Relaxed structures: Fm-3m Al(110) on Cmcm HfTe5(010)

10 cells of Al(110) on 2 of HfTe5(010), with [001] along [100]; the film is strained by +0.4% and −2.5% in the plane and +1.1% along its normal. The learned potential PET-MAD placed the film on the substrate, for up to three pairs of terminations. DFT then relaxed up to 6 Å on each side of the interface, with the rest of the substrate held and the rest of the film rigid, and the same atoms of each slab alone.

The strained slab of Fm-3m Al(110) alone (Al90), relaxed in r2SCAN+rVV10:
90
Lattice="7.989 0 0 0 13.7101 0 0 0 25.6" pbc="T T F"
Al 1.985 2.056 7.085
Al 5.98 2.056 7.085
Al 1.985 4.798 7.085
Al 5.98 4.798 7.085
Al 1.985 7.54 7.085
Al 5.98 7.54 7.085
Al 1.985 10.282 7.085
Al 5.98 10.282 7.085
Al 1.985 13.024 7.085
Al 5.98 13.024 7.085
Al 3.982 0.685 8.397
Al 7.977 0.685 8.397
Al 3.982 3.427 8.397
Al 7.977 3.427 8.397
Al 3.982 6.169 8.397
Al 7.977 6.169 8.397
Al 3.982 8.911 8.397
Al 7.977 8.911 8.397
Al 3.982 11.653 8.398
Al 7.977 11.653 8.397
Al 1.985 2.055 9.889
Al 5.979 2.055 9.889
Al 1.985 4.798 9.889
Al 5.979 4.798 9.889
Al 1.985 7.54 9.889
Al 5.979 7.54 9.889
Al 1.985 10.282 9.889
Al 5.979 10.282 9.889
Al 1.985 13.024 9.889
Al 5.979 13.024 9.889
Al 3.982 0.684 11.306
Al 7.976 0.684 11.306
Al 3.982 3.426 11.306
Al 7.976 3.426 11.306
Al 3.982 6.168 11.306
Al 7.976 6.168 11.306
Al 3.982 8.91 11.306
Al 7.976 8.91 11.306
Al 3.982 11.652 11.306
Al 7.976 11.652 11.306
Al 1.985 2.055 12.793
Al 5.979 2.055 12.793
Al 1.985 4.797 12.793
Al 5.979 4.797 12.793
Al 1.985 7.539 12.793
Al 5.979 7.539 12.793
Al 1.985 10.281 12.793
Al 5.979 10.281 12.793
Al 1.985 13.023 12.793
Al 5.979 13.023 12.793
Al 3.981 0.681 14.244
Al 7.975 0.681 14.244
Al 3.981 3.423 14.244
Al 7.975 3.423 14.244
Al 3.981 6.165 14.244
Al 7.975 6.165 14.244
Al 3.981 8.907 14.244
Al 7.975 8.907 14.244
Al 3.981 11.649 14.244
Al 7.975 11.649 14.244
Al 1.985 2.049 15.626
Al 5.98 2.049 15.626
Al 1.985 4.792 15.626
Al 5.98 4.792 15.626
Al 1.985 7.534 15.626
Al 5.98 7.534 15.626
Al 1.985 10.276 15.626
Al 5.98 10.276 15.626
Al 1.985 13.018 15.626
Al 5.98 13.018 15.626
Al 3.983 0.673 17.105
Al 7.978 0.673 17.105
Al 3.983 3.415 17.105
Al 7.978 3.415 17.105
Al 3.983 6.157 17.105
Al 7.978 6.157 17.105
Al 3.983 8.899 17.105
Al 7.978 8.899 17.105
Al 3.983 11.641 17.105
Al 7.978 11.641 17.105
Al 1.987 2.041 18.444
Al 5.982 2.041 18.444
Al 1.987 4.783 18.444
Al 5.982 4.783 18.444
Al 1.987 7.525 18.444
Al 5.982 7.525 18.444
Al 1.987 10.267 18.444
Al 5.982 10.267 18.444
Al 1.987 13.009 18.444
Al 5.982 13.009 18.444
